Computed properties of Ra4As3PH4 (R3m)

Ra4As3PH4 was built from RaAsH (R3m; itself a constructed crystal) by replacing 25% of the As by P in an ordered pattern.

Method
The geometry is from r2SCAN (our DFT code, 540 eV cutoff) under symmetry constraints. Single-point runs followed with the hybrid HSE06 (VASP). Values from PBEsol (our DFT code) follow a separate relaxation.

Computing times, on virtual CPUs of a shared AMD EPYC server
Method | k-points | One run
r2SCAN (our DFT code) | 4×4×4 | 79 s on 1 CPU
PBEsol (our DFT code) | 4×4×4 | 51 s on 1 CPU
r2SCAN+D3(BJ) (our DFT code) | 4×4×4 | 48 s on 1 CPU
TM (VASP) | 4×4×4 | not given
HSE06 (VASP) | 2×2×2 | not given
DSH (VASP) | 2×2×2 | not given
One run is the wall time to compute the 12-atom cell from scratch, at fixed geometry with those k-points, plus any analysis of its bands, orbitals and charges, which differs between methods. One run of DSH (VASP) leaves out the run for its permittivity.

Spin-orbit coupling is left out of the properties listed below, though the crystal holds Ra. The formation energy's elemental references include orthorhombic P.

Structure
The crystal is trigonal (R3m). Its primitive cell in POSCAR format:
Ra4As3PH4
1.0
-5.1639 2.9814 -3.6953
5.1639 2.9814 -3.6953
0 -5.9628 -3.6953
H P As Ra
4 1 3 4
Direct
0.6392 0.6392 0.6392
0.6466 0.1453 0.1453
0.1453 0.6466 0.1453
0.1453 0.1453 0.6466
0.5091 0.5091 0.5091
0.5072 0.0065 0.0065
0.0065 0.5072 0.0065
0.0065 0.0065 0.5072
0.0037 0.0037 0.0037
0.0044 0.5033 0.5033
0.5033 0.0044 0.5033
0.5033 0.5033 0.0044

Properties
Property | r2SCAN | HSE06 | PBEsol
Band gap (eV) | 1.22 | 1.59 | 0.74
Formation energy (eV/atom) | −0.820 | n/a | −0.651
Volume per atom (Å³) | 28.45 | n/a | 26.97
Bulk modulus (GPa) | n/a | n/a | 30

In r2SCAN the gap is direct in this ordered cell; the valence edge is mainly As p and P p; the conduction edge is mainly Ra d and As p. The hybrid DSH in the program VASP disagrees on the band gap, giving 2.01 eV.

Stability
At 0 K, r2SCAN finds no imaginary vibration at the zone centre, though the machine-learned potential PET-MAD-S 1.6 finds it unstable, with imaginary vibration at the zone centre (down to 25i cm⁻¹).